Relaxed structures: I4/mmm Gd2BiO2(001) on Fm-3m PbS(100)

5 cells of Gd2BiO2(001) on 4 of PbS(100), with [120] along [011]; the film is strained by −3.2% and −3.2% in the plane and +2.4% along its normal. The learned potential PET-MAD placed the film on the substrate, for up to three pairs of terminations. DFT then relaxed up to 6 Å on each side of the interface, with the rest of the substrate held and the rest of the film rigid, and the same atoms of each slab alone.

The interface (10 Bi, 20 Gd, 20 O, 32 Pb and 32 S atoms), relaxed in r2SCAN+rVV10:
114
Lattice="8.4066 0 0 0 8.4066 0 0 0 50.4" pbc="T T F"
S 0.006 0.008 7.444
S 4.209 0.008 7.444
Pb 2.106 2.104 7.397
Pb 6.309 2.104 7.397
S 0.006 4.211 7.444
S 4.209 4.211 7.444
Pb 2.106 6.307 7.397
Pb 6.309 6.307 7.397
S 2.107 2.099 10.175
S 6.31 2.099 10.175
Pb 0.003 4.201 10.218
Pb 4.206 4.201 10.218
S 2.107 6.302 10.175
S 6.31 6.302 10.175
Pb 0.003 8.404 10.218
Pb 4.206 8.404 10.218
S 0 0 13.327
S 4.203 0 13.327
Pb 2.102 2.102 13.327
Pb 6.305 2.102 13.327
S 0 4.203 13.327
S 4.203 4.203 13.327
Pb 2.102 6.305 13.327
Pb 6.305 6.305 13.327
Pb 0 0 16.3
Pb 4.203 0 16.3
S 2.102 2.102 16.3
S 6.305 2.102 16.3
Pb 0 4.203 16.3
Pb 4.203 4.203 16.3
S 2.102 6.305 16.3
S 6.305 6.305 16.3
S 0 0 19.272
S 4.203 0 19.272
Pb 2.102 2.102 19.272
Pb 6.305 2.102 19.272
S 0 4.203 19.272
S 4.203 4.203 19.272
Pb 2.102 6.305 19.272
Pb 6.305 6.305 19.272
Pb 0 0 22.244
Pb 4.203 0 22.244
S 2.102 2.102 22.244
S 6.305 2.102 22.244
Pb 0 4.203 22.244
Pb 4.203 4.203 22.244
S 2.102 6.305 22.244
S 6.305 6.305 22.244
S 4.198 8.372 25.038
Pb 2.164 2.066 25.061
S 4.173 4.242 25.136
Pb 2.168 6.176 25.057
S 8.384 0.079 25.16
S 8.393 4.222 25.168
Pb 6.278 6.244 25.173
Pb 6.266 1.99 25.288
Pb 8.335 6.858 27.804
Pb 0.527 2.833 27.918
Pb 3.188 8.182 28.019
Pb 5.938 1.998 28.629
S 0.354 4.817 29.848
S 3.803 6.403 29.948
S 7.153 8.196 29.89
S 2.072 1.448 29.968
Gd 4.593 0.5 31.423
Gd 8.012 2.214 31.425
Gd 2.857 3.963 31.382
Gd 6.297 5.679 31.375
Gd 1.272 7.315 31.404
O 4.603 4.761 32.547
O 6.29 1.397 32.611
O 3.773 2.258 32.574
O 7.11 3.939 32.567
O 7.969 6.473 32.62
O 0.43 0.57 32.7
O 1.244 3.105 32.667
O 2.064 5.609 32.662
O 5.46 7.279 32.691
O 2.936 8.121 32.692
Gd 5.444 3.094 33.727
Gd 2.12 1.427 33.797
Gd 0.363 4.78 33.774
Gd 3.769 6.411 33.785
Gd 7.142 8.145 33.806
Bi 4.609 0.565 36.156
Bi 7.972 2.247 36.156
Bi 2.928 3.928 36.156
Bi 6.291 5.609 36.156
Bi 1.247 7.291 36.156
Gd 2.081 1.404 38.411
Gd 5.443 3.086 38.411
Gd 0.4 4.767 38.411
Gd 3.762 6.448 38.411
Gd 7.125 8.13 38.411
O 0.403 0.562 39.527
O 6.287 1.404 39.527
O 3.765 2.243 39.527
O 1.243 3.085 39.527
O 7.128 3.925 39.527
O 4.606 4.766 39.527
O 2.084 5.606 39.527
O 7.968 6.448 39.527
O 5.447 7.287 39.527
O 2.924 8.129 39.527
Gd 4.606 0.561 40.699
Gd 7.969 2.243 40.699
Gd 2.925 3.924 40.699
Gd 6.287 5.606 40.699
Gd 1.244 7.287 40.699
Bi 2.087 1.411 43.156
Bi 5.449 3.092 43.156
Bi 0.405 4.773 43.156
Bi 3.768 6.455 43.156
Bi 7.131 8.136 43.156

The strained slab of I4/mmm Gd2BiO2(001) alone (10 Bi, 20 Gd and 20 O atoms), relaxed in r2SCAN+rVV10:
50
Lattice="8.4066 0 0 0 8.4066 0 0 0 25.6" pbc="T T F"
Gd 4.605 0.549 7.001
Gd 7.968 2.23 7.001
Gd 2.924 3.911 7.001
Gd 6.287 5.593 7.001
Gd 1.243 7.274 7.001
O 0.402 0.549 8.098
O 6.287 1.389 8.098
O 3.765 2.23 8.098
O 1.243 3.071 8.098
O 7.127 3.911 8.098
O 4.605 4.752 8.098
O 2.083 5.593 8.098
O 7.968 6.434 8.098
O 5.446 7.274 8.098
O 2.924 8.115 8.098
Gd 2.083 1.39 9.371
Gd 5.446 3.071 9.371
Gd 0.402 4.752 9.371
Gd 3.765 6.434 9.371
Gd 7.127 8.115 9.371
Bi 4.605 0.549 11.496
Bi 7.968 2.23 11.496
Bi 2.924 3.911 11.496
Bi 6.286 5.593 11.496
Bi 1.242 7.274 11.496
Gd 2.076 1.388 13.752
Gd 5.439 3.069 13.752
Gd 0.395 4.751 13.752
Gd 3.758 6.432 13.752
Gd 7.12 8.113 13.752
O 0.398 0.546 14.867
O 6.283 1.387 14.868
O 3.761 2.227 14.867
O 1.239 3.069 14.868
O 7.123 3.908 14.867
O 4.601 4.75 14.868
O 2.079 5.59 14.867
O 7.964 6.431 14.868
O 5.442 7.271 14.867
O 2.92 8.113 14.868
Gd 4.602 0.545 16.039
Gd 7.964 2.226 16.039
Gd 2.921 3.908 16.039
Gd 6.283 5.589 16.039
Gd 1.239 7.27 16.039
Bi 2.082 1.394 18.497
Bi 5.445 3.075 18.497
Bi 0.401 4.757 18.497
Bi 3.764 6.438 18.497
Bi 7.126 8.12 18.497
